Relaxed structures from a DFT study of these cases:
- the reaction Al(PMe3)* + PMe3(g) → Al(PMe3)2* at a top Al atom (originally bonded to 3 F and 3 O) on fluorinated α-Al2O3(0001), with 10.2 F per nm²
- the reaction Al(PMe3)2* + 3 F* → Al vacancy + AlF3(PMe3)2(g) at a top Al atom (originally bonded to 3 F and 3 O) on fluorinated α-Al2O3(0001), with 10.2 F per nm²
- the reaction Al* + 3 F* → Al vacancy + AlF3(g) at a top Al atom (originally bonded to 3 F and 3 O) on fluorinated α-Al2O3(0001), with 10.2 F per nm²
- the reaction Al* + 3 F* + 2 PMe3(g) → Al vacancy + AlF3(PMe3)2(g) at a top Al atom (originally bonded to 3 F and 3 O) on fluorinated α-Al2O3(0001), with 10.2 F per nm²
- a top Al atom (originally bonded to 3 F and 3 O) carrying 1 PMe3 on fluorinated α-Al2O3(0001), with 10.2 F per nm²
- a top Al atom (originally bonded to 3 F and 3 O) carrying 2 PMe3 on fluorinated α-Al2O3(0001), with 10.2 F per nm²

They can include metastable forms and reference structures, such as a clean host or a free molecule. Learned potentials proposed many of the starting structures, and made any amorphous part.

A slab (Al56C6F28H18O70P2), relaxed in r2SCAN+rVV10 with the first 42 atoms held:
180
Lattice="12.5758 0 0 -6.2879 10.891 0 0 0 30" pbc="T T F"
F 8.126 1.446 6.001
F 3.639 3.002 6.001
F -0.848 4.56 6
F 7.23 6.113 6.001
F 2.74 7.672 6
F -1.755 9.225 6
F 6.331 10.783 6
Al 0.031 0.167 7.603
Al 8.114 1.724 7.604
Al 3.624 3.28 7.603
Al -0.867 4.836 7.604
Al 7.217 6.391 7.604
Al 2.726 7.947 7.604
Al -1.766 9.503 7.603
F 8.436 0.029 8.319
F 3.944 1.584 8.319
F -0.547 3.14 8.318
F 7.538 4.697 8.318
F 3.046 6.253 8.318
F -1.445 7.808 8.318
F 6.639 9.364 8.318
O 11.106 0.622 8.385
O 1.325 1.072 8.357
O 6.614 2.178 8.385
O 9.409 2.628 8.357
O 2.123 3.734 8.385
O 4.918 4.184 8.357
O -2.368 5.29 8.385
O 0.427 5.74 8.357
O 5.716 6.846 8.385
O -4.065 7.295 8.357
O 1.225 8.402 8.385
O 4.02 8.852 8.357
O -3.267 9.957 8.384
O -0.472 10.407 8.357
Al 5.508 1.033 9.221
Al 1.017 2.589 9.221
Al 9.102 4.145 9.221
Al 4.61 5.701 9.221
Al 0.118 7.257 9.221
Al -4.372 8.813 9.221
Al 3.712 10.369 9.221
Al 2.669 0.47 9.547
Al 10.745 2.025 9.545
Al 6.252 3.58 9.544
Al 1.767 5.137 9.537
Al -2.727 6.695 9.541
Al 5.36 8.251 9.536
Al 0.858 9.806 9.548
O 4.298 0.106 10.478
O 6.816 0.52 10.495
O 9.603 0.901 10.478
O -0.203 1.666 10.47
O 2.321 2.084 10.486
O 5.126 2.454 10.469
O 7.883 3.22 10.474
O 10.406 3.635 10.492
O 0.628 4.012 10.464
O 3.388 4.784 10.452
O 5.922 5.198 10.475
O 8.713 5.563 10.469
O -1.102 6.334 10.469
O 1.421 6.752 10.486
O 4.221 7.129 10.46
O 6.985 7.89 10.461
O -3.064 8.297 10.483
O -0.276 8.684 10.478
O 2.49 9.449 10.471
O 5.015 9.863 10.486
O -4.763 10.235 10.457
Al 0.021 0.008 11.286
Al 8.084 1.567 11.301
Al 3.615 3.127 11.301
Al -0.878 4.678 11.284
Al 7.201 6.232 11.285
Al 2.708 7.791 11.281
Al -1.793 9.344 11.326
Al 0.902 2.577 11.821
Al 8.958 4.143 11.824
Al 4.481 5.7 11.8
Al -0.013 7.266 11.821
Al -4.498 8.809 11.807
Al 3.57 10.368 11.819
Al 5.37 1.031 11.855
O 11.148 0.516 12.625
O 3.853 1.707 12.632
O 6.681 2.053 12.648
O 2.173 3.631 12.623
O 4.691 4.073 12.607
O -2.323 5.182 12.634
O 0.204 5.598 12.647
O 2.971 6.368 12.628
O 5.765 6.741 12.609
O 8.289 7.147 12.638
O 1.269 8.301 12.634
O 3.797 8.71 12.646
O 6.564 9.473 12.635
O -3.213 9.829 12.594
O 8.355 0.133 12.698
O 1.104 0.923 12.658
O 9.194 2.485 12.667
O -0.616 3.253 12.653
O 7.45 4.789 12.669
O -1.508 7.929 12.672
O -0.676 10.288 12.718
Al 1.852 5.226 13.545
Al 5.432 8.344 13.547
Al 2.781 0.577 13.62
Al 10.823 2.13 13.559
Al 6.264 3.659 13.628
Al -2.654 6.81 13.56
Al 0.914 9.913 13.639
Al 12.467 0.011 13.866
Al 7.977 1.572 13.893
Al 3.511 3.107 13.906
Al -1.006 4.681 13.875
Al 7.067 6.228 13.865
Al 2.584 7.768 13.859
Al -1.939 9.397 13.95
O 2.334 2.016 14.724
F 5.069 2.714 14.657
O 10.468 3.536 14.741
O 5.981 5.121 14.749
O 1.487 6.624 14.702
O 6.756 7.745 14.737
O -3.031 8.167 14.745
O 5.072 9.744 14.703
F 9.572 0.988 14.847
O -0.448 1.516 14.761
O 7.688 3.069 14.803
F 0.53 4.136 14.832
O 3.164 4.644 14.751
F 8.639 5.699 14.794
O -1.322 6.184 14.773
F 4.14 7.227 14.806
O 2.256 9.256 14.771
O -2.371 10.807 14.808
O 7 0.445 14.931
F -0.339 8.782 14.87
F -4.94 10.343 14.86
Al 3.57 10.164 15.433
Al 0.841 2.446 15.479
Al 8.964 4.043 15.459
Al 4.466 5.523 15.508
Al 0.002 7.074 15.471
Al -4.539 8.675 15.464
Al 6.455 1.046 16.5
H 2.93 0.61 16.574
H 10.332 1.921 16.994
F 5.844 2.528 16.993
H -2.033 8.707 17.034
F 0.748 2.631 17.113
F 8.954 4.356 17.077
F 4.427 5.772 17.129
F 0.13 7.2 17.106
F -4.61 8.866 17.1
F 3.554 10.185 17.08
C 3.192 0.811 17.608
H 3.322 1.885 17.742
P -1.528 10.879 17.946
C 10.039 1.84 18.038
C -1.837 9.106 18.026
H 2.429 0.436 18.291
P 8.296 1.299 18.262
H -0.97 8.594 18.437
H 10.699 1.112 18.504
H 10.162 2.818 18.497
H -2.718 8.928 18.642
H 7.708 3.571 18.741
H 1.404 9.963 19.091
C 7.651 2.644 19.308
H 3.101 10.314 19.336
C 2.105 10.743 19.39
H 6.616 2.478 19.585
C 4.966 0.415 19.709
H 4.886 1.494 19.83
H 5.903 0.062 20.132
H 8.268 2.723 20.206
H -2.149 10.839 20.248
H 8.179 0.162 20.413

A slab (Al56C6F28H18O70P2), relaxed in r2SCAN+rVV10 with the first 42 atoms held:
180
Lattice="12.5758 0 0 -6.2879 10.891 0 0 0 30" pbc="T T F"
F 8.126 1.446 6.001
F 3.639 3.002 6.001
F -0.848 4.56 6
F 7.23 6.113 6.001
F 2.74 7.672 6
F -1.755 9.225 6
F 6.331 10.783 6
Al 0.031 0.167 7.603
Al 8.114 1.724 7.604
Al 3.624 3.28 7.603
Al -0.867 4.836 7.604
Al 7.217 6.391 7.604
Al 2.726 7.947 7.604
Al -1.766 9.503 7.603
F 8.436 0.029 8.319
F 3.944 1.584 8.319
F -0.547 3.14 8.318
F 7.538 4.697 8.318
F 3.046 6.253 8.318
F -1.445 7.808 8.318
F 6.639 9.364 8.318
O 11.106 0.622 8.385
O 1.325 1.072 8.357
O 6.614 2.178 8.385
O 9.409 2.628 8.357
O 2.123 3.734 8.385
O 4.918 4.184 8.357
O -2.368 5.29 8.385
O 0.427 5.74 8.357
O 5.716 6.846 8.385
O -4.065 7.295 8.357
O 1.225 8.402 8.385
O 4.02 8.852 8.357
O -3.267 9.957 8.384
O -0.472 10.407 8.357
Al 5.508 1.033 9.221
Al 1.017 2.589 9.221
Al 9.102 4.145 9.221
Al 4.61 5.701 9.221
Al 0.118 7.257 9.221
Al -4.372 8.813 9.221
Al 3.712 10.369 9.221
Al 2.669 0.47 9.547
Al 10.746 2.025 9.545
Al 6.252 3.58 9.544
Al 1.767 5.137 9.537
Al -2.727 6.695 9.541
Al 5.36 8.251 9.535
Al 0.858 9.806 9.548
O 4.298 0.106 10.479
O 6.815 0.52 10.496
O 9.603 0.901 10.478
O -0.203 1.666 10.47
O 2.321 2.084 10.486
O 5.126 2.454 10.469
O 7.882 3.22 10.474
O 10.406 3.635 10.492
O 0.628 4.012 10.464
O 3.389 4.784 10.452
O 5.922 5.198 10.475
O 8.713 5.563 10.469
O -1.102 6.334 10.469
O 1.421 6.752 10.486
O 4.222 7.129 10.46
O 6.985 7.89 10.461
O -3.064 8.297 10.483
O -0.276 8.684 10.478
O 2.49 9.45 10.471
O 5.015 9.863 10.486
O -4.763 10.235 10.457
Al 0.022 0.008 11.286
Al 8.084 1.566 11.301
Al 3.615 3.127 11.302
Al -0.879 4.678 11.284
Al 7.201 6.232 11.285
Al 2.708 7.791 11.28
Al -1.793 9.344 11.327
Al 0.902 2.577 11.821
Al 8.957 4.143 11.824
Al 4.481 5.7 11.8
Al -0.013 7.266 11.821
Al -4.498 8.809 11.807
Al 3.57 10.369 11.819
Al 5.37 1.031 11.856
O 11.148 0.516 12.625
O 3.853 1.707 12.633
O 6.68 2.053 12.648
O 2.173 3.63 12.623
O 4.691 4.073 12.607
O -2.323 5.182 12.634
O 0.203 5.597 12.647
O 2.971 6.368 12.627
O 5.765 6.741 12.608
O 8.289 7.147 12.637
O 1.269 8.301 12.634
O 3.797 8.711 12.645
O 6.564 9.474 12.634
O -3.213 9.83 12.595
O 8.355 0.133 12.697
O 1.104 0.923 12.658
O 9.194 2.485 12.666
O -0.617 3.253 12.653
O 7.449 4.789 12.669
O -1.508 7.929 12.672
O -0.676 10.288 12.719
Al 1.853 5.227 13.544
Al 5.432 8.344 13.546
Al 2.781 0.576 13.621
Al 10.822 2.129 13.559
Al 6.264 3.659 13.629
Al -2.655 6.81 13.561
Al 0.914 9.913 13.639
Al 12.467 0.012 13.866
Al 7.977 1.572 13.893
Al 3.511 3.107 13.907
Al -1.007 4.681 13.874
Al 7.066 6.228 13.865
Al 2.584 7.769 13.857
Al -1.939 9.397 13.951
O 2.334 2.016 14.725
F 5.069 2.715 14.661
O 10.467 3.536 14.741
O 3.165 4.645 14.75
O 5.981 5.122 14.749
O 1.488 6.625 14.7
O 6.756 7.746 14.736
O -3.032 8.167 14.745
O 5.073 9.745 14.702
F 9.573 0.987 14.845
O -0.448 1.517 14.762
O 7.688 3.069 14.802
F 0.53 4.136 14.833
F 8.639 5.7 14.793
O -1.322 6.184 14.773
F 4.141 7.23 14.801
O 2.256 9.255 14.77
O -2.37 10.807 14.809
O 7.002 0.444 14.932
F -0.339 8.781 14.871
F -4.939 10.344 14.859
Al 3.57 10.162 15.432
Al 0.841 2.447 15.48
Al 8.963 4.043 15.459
Al 4.464 5.528 15.504
Al 0.003 7.072 15.469
Al -4.539 8.676 15.464
Al 6.465 1.043 16.505
H 2.949 0.635 16.58
H 10.338 1.918 16.967
F 5.86 2.527 16.999
H -2.037 8.708 17.012
F 0.751 2.63 17.114
F 8.944 4.355 17.078
F 4.418 5.792 17.123
F 0.135 7.191 17.105
F -4.613 8.87 17.099
F 3.553 10.182 17.08
C 3.209 0.817 17.618
H 3.342 1.887 17.773
P -1.517 10.87 17.944
C 10.056 1.841 18.014
C -1.836 9.099 18.006
H 2.441 0.431 18.291
P 8.319 1.29 18.257
H -0.971 8.579 18.411
H 10.726 1.121 18.477
H 10.179 2.823 18.466
H -2.716 8.92 18.623
H 7.695 3.552 18.75
H 1.522 9.909 19.031
C 7.682 2.625 19.319
H 3.166 10.376 19.412
C 2.14 10.734 19.385
H 6.664 2.429 19.637
C 4.99 0.372 19.713
H 4.932 1.449 19.859
H -0.368 10.88 20.123
H 8.33 2.72 20.194
H -2.132 10.801 20.245
H 8.116 0.132 20.388

A slab (Al56C6F28H18O70P2), relaxed in r2SCAN+rVV10 with the first 42 atoms held:
180
Lattice="12.5758 0 0 -6.2879 10.891 0 0 0 30" pbc="T T F"
F 8.126 1.446 6.001
F 3.639 3.002 6.001
F -0.848 4.56 6
F 7.23 6.113 6.001
F 2.74 7.672 6
F -1.755 9.225 6
F 6.331 10.783 6
Al 0.031 0.167 7.603
Al 8.114 1.724 7.604
Al 3.624 3.28 7.603
Al -0.867 4.836 7.604
Al 7.217 6.391 7.604
Al 2.726 7.947 7.604
Al -1.766 9.503 7.603
F 8.436 0.029 8.319
F 3.944 1.584 8.319
F -0.547 3.14 8.318
F 7.538 4.697 8.318
F 3.046 6.253 8.318
F -1.445 7.808 8.318
F 6.639 9.364 8.318
O 11.106 0.622 8.385
O 1.325 1.072 8.357
O 6.614 2.178 8.385
O 9.409 2.628 8.357
O 2.123 3.734 8.385
O 4.918 4.184 8.357
O -2.368 5.29 8.385
O 0.427 5.74 8.357
O 5.716 6.846 8.385
O -4.065 7.295 8.357
O 1.225 8.402 8.385
O 4.02 8.852 8.357
O -3.267 9.957 8.384
O -0.472 10.407 8.357
Al 5.508 1.033 9.221
Al 1.017 2.589 9.221
Al 9.102 4.145 9.221
Al 4.61 5.701 9.221
Al 0.118 7.257 9.221
Al -4.372 8.813 9.221
Al 3.712 10.369 9.221
Al 2.669 0.47 9.549
Al 10.746 2.024 9.544
Al 6.252 3.579 9.545
Al 1.767 5.136 9.537
Al -2.727 6.696 9.539
Al 5.36 8.252 9.534
Al 0.858 9.806 9.549
O 4.298 0.107 10.48
O 6.816 0.521 10.498
O 9.604 0.901 10.479
O -0.201 1.665 10.471
O 2.323 2.084 10.49
O 5.127 2.454 10.474
O 7.882 3.217 10.476
O 10.405 3.633 10.488
O 0.63 4.012 10.463
O 3.388 4.783 10.455
O 5.921 5.197 10.472
O 8.711 5.562 10.464
O -1.101 6.334 10.467
O 1.421 6.752 10.486
O 4.219 7.129 10.458
O 6.982 7.894 10.457
O -3.064 8.299 10.481
O -0.275 8.684 10.479
O 2.49 9.45 10.471
O 5.014 9.864 10.488
O -4.763 10.236 10.459
Al 0.022 0.01 11.291
Al 8.086 1.564 11.306
Al 3.616 3.126 11.312
Al -0.879 4.675 11.277
Al 7.199 6.236 11.273
Al 2.708 7.792 11.28
Al -1.794 9.346 11.329
Al 0.909 2.574 11.824
Al 8.955 4.142 11.819
Al 4.477 5.697 11.798
Al -0.014 7.265 11.818
Al -4.499 8.815 11.807
Al 3.574 10.369 11.818
Al 5.371 1.032 11.862
O 11.151 0.515 12.628
O 3.859 1.709 12.646
O -0.613 3.251 12.646
O 2.176 3.628 12.63
O 4.693 4.076 12.61
O -2.322 5.18 12.618
O 0.207 5.597 12.645
O 2.968 6.367 12.631
O 5.758 6.742 12.598
O 8.283 7.149 12.619
O 1.27 8.297 12.635
O 3.796 8.711 12.646
O 6.562 9.478 12.638
O -3.212 9.832 12.596
O 8.36 0.135 12.696
O 1.108 0.923 12.669
O 6.682 2.051 12.665
O 9.192 2.487 12.669
O 7.446 4.785 12.665
O -1.509 7.929 12.669
O -0.672 10.29 12.721
Al 1.853 5.221 13.549
Al -2.665 6.811 13.545
Al 5.426 8.349 13.542
Al 2.788 0.581 13.649
Al 10.829 2.127 13.555
Al 6.263 3.661 13.634
Al 0.923 9.908 13.627
Al 7.058 6.233 13.844
Al 12.471 0.012 13.877
Al 7.983 1.579 13.905
Al 3.52 3.105 13.925
Al -1.001 4.679 13.857
Al 2.583 7.762 13.859
Al -1.949 9.4 13.956
O 2.343 2.019 14.743
F 5.081 2.745 14.679
O 10.475 3.539 14.724
F 8.64 5.719 14.743
O 1.481 6.623 14.712
O 6.743 7.744 14.712
O -3.045 8.162 14.736
O 5.065 9.748 14.717
F 9.585 0.995 14.838
O -0.443 1.521 14.766
O 7.698 3.076 14.831
F 0.532 4.134 14.831
O 3.165 4.651 14.754
O 5.989 5.129 14.751
O -1.338 6.176 14.752
F 4.136 7.228 14.807
O 2.262 9.244 14.774
O -2.372 10.801 14.826
O 7.045 0.416 14.938
F -0.34 8.782 14.858
F -4.946 10.334 14.883
Al 8.981 4.083 15.426
Al -0.023 7.073 15.436
Al 3.561 10.173 15.441
Al 0.851 2.442 15.492
Al 4.469 5.532 15.499
Al -4.556 8.655 15.463
Al 6.585 0.848 16.572
H 10.342 2.321 16.79
F 5.553 2.063 17.046
F 9.031 4.54 17.01
F 0.74 2.631 17.125
F 4.445 5.786 17.122
F -0.019 7.229 17.077
H -1.951 8.521 17.091
F -4.74 8.737 17.098
H -2.701 10.128 17.09
F 3.44 10.262 17.091
C -2.157 9.4 17.692
C 10.132 2.105 17.833
H 10.741 1.248 18.113
P 8.387 1.682 18.193
H 7.219 3.82 18.189
P -0.644 10.2 18.233
H 10.413 2.976 18.423
H 1.226 8.684 18.644
H -2.752 9.105 18.556
C 7.602 3.144 18.946
H 4.27 1.124 19.002
C 0.331 8.983 19.183
H -0.281 8.096 19.334
H 2.824 10.582 19.375
C 4.966 0.442 19.49
H 6.761 2.81 19.553
H 8.322 3.672 19.572
C 8.67 0.64 19.666
H 5.738 1.03 19.979
H 0.607 9.405 20.146
H 7.754 0.473 20.225
H -1.847 10.739 20.24
H 9.369 1.179 20.309

A slab (Al56C6F28H18O70P2), relaxed in r2SCAN+rVV10 with the first 42 atoms held:
180
Lattice="12.5758 0 0 -6.2879 10.891 0 0 0 30" pbc="T T F"
F 8.126 1.446 6.001
F 3.639 3.002 6.001
F -0.848 4.56 6
F 7.23 6.113 6.001
F 2.74 7.672 6
F -1.755 9.225 6
F 6.331 10.783 6
Al 0.031 0.167 7.603
Al 8.114 1.724 7.604
Al 3.624 3.28 7.603
Al -0.867 4.836 7.604
Al 7.217 6.391 7.604
Al 2.726 7.947 7.604
Al -1.766 9.503 7.603
F 8.436 0.029 8.319
F 3.944 1.584 8.319
F -0.547 3.14 8.318
F 7.538 4.697 8.318
F 3.046 6.253 8.318
F -1.445 7.808 8.318
F 6.639 9.364 8.318
O 11.106 0.622 8.385
O 1.325 1.072 8.357
O 6.614 2.178 8.385
O 9.409 2.628 8.357
O 2.123 3.734 8.385
O 4.918 4.184 8.357
O -2.368 5.29 8.385
O 0.427 5.74 8.357
O 5.716 6.846 8.385
O -4.065 7.295 8.357
O 1.225 8.402 8.385
O 4.02 8.852 8.357
O -3.267 9.957 8.384
O -0.472 10.407 8.357
Al 5.508 1.033 9.221
Al 1.017 2.589 9.221
Al 9.102 4.145 9.221
Al 4.61 5.701 9.221
Al 0.118 7.257 9.221
Al -4.372 8.813 9.221
Al 3.712 10.369 9.221
Al 2.665 0.474 9.543
Al 10.745 2.025 9.547
Al 1.766 5.134 9.538
Al -2.731 6.692 9.537
Al 5.365 8.252 9.537
Al 0.867 9.81 9.54
Al 6.255 3.579 9.554
O 4.3 0.114 10.464
O 6.821 0.521 10.505
O 9.61 0.904 10.485
O -0.212 1.67 10.468
O 2.324 2.086 10.48
O 5.126 2.452 10.486
O 7.884 3.213 10.486
O 10.402 3.632 10.491
O 0.622 4.013 10.469
O 3.39 4.778 10.462
O 5.918 5.197 10.479
O 8.711 5.563 10.463
O -1.098 6.333 10.459
O 1.425 6.745 10.478
O 4.224 7.128 10.463
O 6.984 7.892 10.452
O -3.062 8.303 10.473
O -0.271 8.684 10.465
O 2.496 9.449 10.47
O 5.012 9.874 10.495
O -4.758 10.241 10.462
Al 0.025 0.022 11.313
Al 8.094 1.566 11.327
Al 3.601 3.116 11.315
Al -0.897 4.674 11.293
Al 7.204 6.236 11.291
Al 2.713 7.786 11.268
Al -1.792 9.352 11.272
Al 0.878 2.6 11.814
Al 8.959 4.146 11.84
Al 4.492 5.682 11.809
Al -0.022 7.236 11.798
Al -4.498 8.823 11.808
Al 3.613 10.377 11.814
Al 5.367 1.05 11.86
O 1.077 0.971 12.625
O 2.177 3.613 12.631
O 4.699 4.046 12.626
O -2.305 5.197 12.603
O 0.211 5.593 12.644
O 2.973 6.35 12.637
O 5.765 6.737 12.615
O 8.29 7.17 12.613
O -1.51 7.916 12.641
O 1.275 8.27 12.587
O 6.552 9.484 12.597
O -3.183 9.853 12.592
O 8.401 0.13 12.697
O 11.142 0.514 12.702
O 3.848 1.662 12.679
O 6.7 2.037 12.686
O 9.204 2.489 12.698
O -0.628 3.255 12.676
O 7.443 4.793 12.657
O 3.8 8.707 12.666
O -0.679 10.278 12.683
Al 5.473 8.349 13.531
Al 0.937 9.867 13.48
Al 2.619 0.534 13.64
Al 10.819 2.146 13.644
Al 1.843 5.203 13.557
Al -2.681 6.805 13.579
Al 6.301 3.659 13.657
Al 2.581 7.726 13.845
Al -1.905 9.335 13.846
Al 12.544 0.003 13.946
Al 3.55 3.09 13.909
Al -1.02 4.701 13.875
Al 7.091 6.239 13.88
Al 8.05 1.603 13.954
F 8.704 5.727 14.639
F 6.941 0.368 14.692
F 5.092 2.725 14.739
O 3.169 4.637 14.749
O 1.468 6.623 14.716
O 6.779 7.765 14.725
O -2.993 8.232 14.722
O 2.18 9.221 14.721
O 5.092 9.718 14.739
O -4.787 10.427 14.744
F -2.224 10.821 14.727
O -0.436 1.542 14.82
O 2.417 2.003 14.766
O 7.69 3.103 14.844
O 10.452 3.612 14.764
F 0.559 4.134 14.818
O 5.984 5.135 14.751
O -1.307 6.214 14.764
F -0.35 8.836 14.799
F 4.109 7.228 14.851
O 9.436 1.013 15.147
Al 3.519 10.159 15.207
Al -4.531 8.806 15.408
Al 0.907 2.452 15.459
Al 4.464 5.536 15.488
Al -0.019 7.139 15.458
Al 8.959 4.068 15.64
H 5.535 0.133 16.504
H 6.03 2.903 16.709
F 8.485 5.059 16.914
Al 9.335 1.187 16.994
F 9.466 2.901 17.023
F 3.304 10.228 16.961
F 0.862 2.698 17.099
F 4.425 5.682 17.13
F 0.036 7.446 17.08
F -4.524 8.855 17.072
H 0.262 0.34 17.157
H 0.082 9.811 17.5
C -0.377 10.802 17.5
C 6.28 2.781 17.761
P 7.097 1.186 17.977
H 6.944 3.6 18.045
H 5.874 9.834 17.99
C 6.187 10.871 18.114
H -1.211 10.81 18.204
H 5.367 2.81 18.359
P 11.07 0.947 18.72
H -0.48 3.116 18.721
H 0.721 0.011 18.83
C -0.925 2.479 19.482
C 7.238 1.003 19.783
H 3.757 9.904 19.754
H 10.802 2.996 19.934
H 7.606 0.01 20.038
C 4.231 10.813 20.122
H 6.249 1.138 20.225
H 7.91 1.759 20.192
H -0.18 2.26 20.248
H 5.105 10.534 20.714
H 9.821 0.464 20.757

A slab (Al56C6F28H18O70P2), relaxed in r2SCAN+rVV10 with the first 42 atoms held:
180
Lattice="12.5758 0 0 -6.2879 10.891 0 0 0 30" pbc="T T F"
F 8.126 1.446 6.001
F 3.639 3.002 6.001
F -0.848 4.56 6
F 7.23 6.113 6.001
F 2.74 7.672 6
F -1.755 9.225 6
F 6.331 10.783 6
Al 0.031 0.167 7.603
Al 8.114 1.724 7.604
Al 3.624 3.28 7.603
Al -0.867 4.836 7.604
Al 7.217 6.391 7.604
Al 2.726 7.947 7.604
Al -1.766 9.503 7.603
F 8.436 0.029 8.319
F 3.944 1.584 8.319
F -0.547 3.14 8.318
F 7.538 4.697 8.318
F 3.046 6.253 8.318
F -1.445 7.808 8.318
F 6.639 9.364 8.318
O 11.106 0.622 8.385
O 1.325 1.072 8.357
O 6.614 2.178 8.385
O 9.409 2.628 8.357
O 2.123 3.734 8.385
O 4.918 4.184 8.357
O -2.368 5.29 8.385
O 0.427 5.74 8.357
O 5.716 6.846 8.385
O -4.065 7.295 8.357
O 1.225 8.402 8.385
O 4.02 8.852 8.357
O -3.267 9.957 8.384
O -0.472 10.407 8.357
Al 5.508 1.033 9.221
Al 1.017 2.589 9.221
Al 9.102 4.145 9.221
Al 4.61 5.701 9.221
Al 0.118 7.257 9.221
Al -4.372 8.813 9.221
Al 3.712 10.369 9.221
Al 2.661 0.473 9.546
Al 10.75 2.026 9.544
Al 6.252 3.58 9.548
Al 1.765 5.134 9.541
Al -2.73 6.691 9.54
Al 5.364 8.253 9.54
Al 0.869 9.811 9.538
O 4.298 0.111 10.466
O 6.815 0.523 10.487
O 9.614 0.903 10.468
O -0.208 1.673 10.464
O 2.324 2.086 10.478
O 5.12 2.455 10.478
O 7.876 3.227 10.467
O 10.404 3.642 10.486
O 0.623 4.015 10.474
O 3.388 4.782 10.464
O 5.917 5.199 10.487
O 8.712 5.569 10.475
O -1.099 6.328 10.472
O 1.424 6.747 10.487
O 4.226 7.128 10.468
O 6.99 7.885 10.466
O -3.062 8.297 10.482
O -0.269 8.682 10.469
O 2.499 9.442 10.464
O 5.017 9.866 10.488
O -4.759 10.235 10.468
Al 0.016 0.023 11.321
Al 8.095 1.573 11.295
Al 3.598 3.116 11.307
Al -0.893 4.663 11.3
Al 7.201 6.233 11.302
Al 2.717 7.791 11.279
Al -1.789 9.351 11.274
Al 5.366 1.047 11.849
Al 0.867 2.596 11.826
Al 8.958 4.149 11.826
Al 4.488 5.694 11.81
Al -0.01 7.236 11.801
Al -4.497 8.818 11.818
Al 3.615 10.38 11.806
O 8.371 0.128 12.618
O 1.095 0.965 12.623
O 9.19 2.515 12.637
O 2.174 3.618 12.634
O 4.695 4.055 12.622
O -2.325 5.192 12.646
O 2.978 6.365 12.65
O 5.764 6.743 12.632
O 1.281 8.275 12.606
O 6.561 9.471 12.616
O -3.175 9.842 12.599
O 11.18 0.497 12.657
O 3.852 1.663 12.67
O 6.685 2.041 12.655
O -0.643 3.242 12.687
O 7.452 4.806 12.681
O 0.21 5.592 12.657
O 8.301 7.156 12.66
O -1.497 7.913 12.653
O 3.804 8.715 12.671
O -0.677 10.275 12.687
Al 0.956 9.884 13.471
Al 2.633 0.534 13.632
Al 6.278 3.652 13.63
Al 1.849 5.219 13.559
Al -2.653 6.808 13.581
Al 5.461 8.368 13.563
Al 10.767 2.068 13.696
Al 12.559 0.002 13.949
Al 8.064 1.595 13.886
Al 3.547 3.093 13.9
Al -1.005 4.67 13.879
Al 7.074 6.244 13.896
Al 2.597 7.768 13.873
Al -1.894 9.334 13.852
F 6.963 0.381 14.683
F 5.084 2.73 14.732
O 1.479 6.646 14.729
O -2.983 8.219 14.741
O 2.226 9.29 14.732
O -4.768 10.426 14.743
F -2.211 10.814 14.735
O 9.543 1.111 14.805
O -0.391 1.537 14.824
O 2.447 1.994 14.763
O 7.645 3.081 14.783
O 10.488 3.584 14.796
F 0.567 4.131 14.839
O 3.162 4.638 14.75
O 5.978 5.129 14.765
O -1.308 6.193 14.775
O 6.776 7.766 14.754
F -0.343 8.831 14.819
O 5.078 9.751 14.767
F 8.637 5.684 14.871
F 4.118 7.232 14.866
Al 3.521 10.346 15.204
Al -4.527 8.817 15.411
Al 0.943 2.438 15.461
Al 8.947 3.988 15.467
Al 4.453 5.534 15.488
Al -0.02 7.131 15.459
H -0.523 10.768 16.468
H 6.433 2.658 16.629
F 3.265 10.337 17.002
F 0.988 2.677 17.106
F 8.884 4.032 17.132
F 4.422 5.647 17.137
F 0.008 7.41 17.092
F -4.519 8.877 17.082
H 12.204 0.399 17.224
C -0.635 10.659 17.545
H -1.403 3.289 17.566
C 6.215 2.615 17.697
H 5.142 2.748 17.849
H -0.353 9.646 17.839
H -1.68 10.843 17.804
H 6.767 3.412 18.193
C 12.26 0.368 18.313
P 6.689 1.008 18.341
Al 8.963 0.246 18.427
H 0.666 0.734 18.612
C -1.35 3.138 18.642
H 5.842 10.226 18.639
P 10.96 1.404 19.028
H -0.362 3.438 18.99
H -2.133 3.734 19.107
F 2.558 10.032 19.66
C 6.229 0.997 20.099
H 5.163 1.215 20.185
H 6.443 0.019 20.528
H 6.79 1.758 20.642
C 11.141 1.248 20.826
H 10.984 0.211 21.121
H -0.433 1.567 21.117
H 10.408 1.875 21.332
